Relaxed surfaces of ZnO (Fm-3m)

Miller indices refer to the conventional cell with roughly a = 4.2 Å. A slab's termination, or an adsorbate's site, needn't be the most stable one. Unless it was free, the lattice is the bulk crystal's, which may come from another functional.

A (100) slab (7 O and 7 Zn atoms), relaxed in r2SCAN+rVV10:
14
Lattice="3.0084 0 0 0 3.0084 0 0 0 26.7034" pbc="T T F"
Zn 0 0 6.999
O 1.504 1.504 6.952
O 0 0 9.101
Zn 1.504 1.504 9.087
Zn 0 0 11.225
O 1.504 1.504 11.221
O 0 0 13.352
Zn 1.504 1.504 13.352
Zn 0 0 15.478
O 1.504 1.504 15.482
O 0 0 17.603
Zn 1.504 1.504 17.616
Zn 0 0 19.705
O 1.504 1.504 19.751

A (311) slab (24 O and 24 Zn atoms), relaxed in r2SCAN+rVV10:
48
Lattice="5.2107 0 0 1.7369 5.7606 0 0 0 29.3333" pbc="T T F"
O 5.66 2.943 6.997
Zn 1.113 1.299 7.641
Zn 1.869 3.998 7.6
O 3.247 5.225 8.043
O 2.808 2.237 8.381
Zn 4.467 3.373 8.532
Zn 3.57 0.571 9.045
O 5.962 4.523 9.421
O 5.321 1.533 9.583
Zn 1.789 2.603 10.208
Zn 2.637 5.459 10.152
O 3.429 3.694 10.818
O 2.624 0.754 10.868
Zn 5.198 4.685 11.449
Zn 4.369 1.858 11.456
O 6.072 2.898 12.078
O 6.942 5.755 12.101
Zn 2.607 3.939 12.745
Zn 1.736 1.033 12.753
O 3.472 2.103 13.369
O 4.344 4.965 13.405
Zn 4.339 0.262 14.009
Zn 5.207 3.144 14.035
O 0.867 1.318 14.654
O 1.738 4.181 14.68
Zn 2.609 2.354 15.299
Zn 3.477 5.237 15.324
O 3.472 0.534 15.928
O 4.344 3.396 15.964
Zn 5.209 1.56 16.589
Zn 6.08 4.465 16.58
O 2.611 5.504 17.232
O 1.744 2.6 17.256
Zn 2.618 0.814 17.885
Zn 3.447 3.641 17.878
O 4.387 1.804 18.515
O 5.192 4.745 18.466
Zn 6.027 2.895 19.125
Zn 5.179 0.039 19.182
O 2.495 3.965 19.75
O 1.854 0.976 19.912
Zn 4.246 4.928 20.289
Zn 3.349 2.126 20.801
O 5.008 3.262 20.952
O 4.569 0.273 21.291
Zn 0.737 1.501 21.734
Zn 1.492 4.2 21.693
O 2.156 2.556 22.337

A (100) slab (10 O and 10 Zn atoms), relaxed in r2SCAN+rVV10 with the first 4 atoms held:
20
Lattice="3.0084 0 0 0 3.0084 0 0 0 33.0852" pbc="T T F"
Zn 0 0 15.479
O 1.504 1.504 15.479
O 0 0 17.606
Zn 1.504 1.504 17.606
Zn 0 0 6.999
O 1.504 1.504 6.952
O 0 0 9.101
Zn 1.504 1.504 9.087
Zn 0 0 11.225
O 1.504 1.504 11.221
O 0 0 13.352
Zn 1.504 1.504 13.352
Zn 0 0 19.733
O 1.504 1.504 19.733
O 0 0 21.864
Zn 1.504 1.504 21.86
Zn 0 0 23.998
O 1.504 1.504 23.984
O 0 0 26.133
Zn 1.504 1.504 26.086
